Relaxed surfaces of Ac2RaPtPd2 (Cmcm)

Miller indices refer to the conventional cell with roughly a = 4.2 Å, b = 36.0 Å, c = 4.6 Å. A slab's termination, or an adsorbate's site, needn't be the most stable one. Unless it was free, the lattice is the bulk crystal's, which may come from another functional.

A (010) slab (4 Ac, 4 Pd, 2 Pt and 2 Ra atoms), relaxed in RPBE:
12
Lattice="4.3017 0 0 0 4.6965 0 0 0 31.374" pbc="T T F"
Ra 0 1.174 7.951
Pd 2.151 3.522 9.128
Pd 2.151 1.174 10.88
Ac 0 3.522 11.441
Ac 2.151 1.174 14.129
Pt 0 3.522 14.615
Pt 0 1.174 16.759
Ac 2.151 3.522 17.245
Ac 0 1.174 19.933
Pd 2.151 3.522 20.494
Pd 2.151 1.174 22.246
Ra 0 3.522 23.423

A (010) slab with O added as an adsorbate (8 Ac, 1 O, 8 Pd, 4 Pt and 4 Ra atoms), relaxed in RPBE with the first 18 atoms held:
25
Lattice="4.3017 4.6965 0 -4.3017 4.6965 0 0 0 31.374" pbc="T T F"
Ra 0 1.174 6.701
Ra 0 5.871 6.701
Pd -2.151 3.522 7.878
Pd 2.151 3.522 7.878
Pd -2.151 5.871 9.63
Pd 2.151 5.871 9.63
Ac 0 3.522 10.191
Ac 0 8.219 10.191
Ac -2.151 5.871 12.879
Ac 2.151 5.871 12.879
Pt 0 3.522 13.365
Pt 0 8.219 13.365
Pt 0 1.174 15.509
Pt 0 5.871 15.509
Ac -2.151 3.522 15.995
Ac 2.151 3.522 15.995
Ac 0 1.174 18.683
Ac 0 5.871 18.683
Pd -2.151 3.514 19.178
Pd 2.151 3.544 19.172
Pd 2.151 5.85 20.926
Pd -2.151 6.068 20.853
Ra -0.116 3.571 22.361
Ra 0.115 8.268 22.361
O -2.151 5.001 22.724
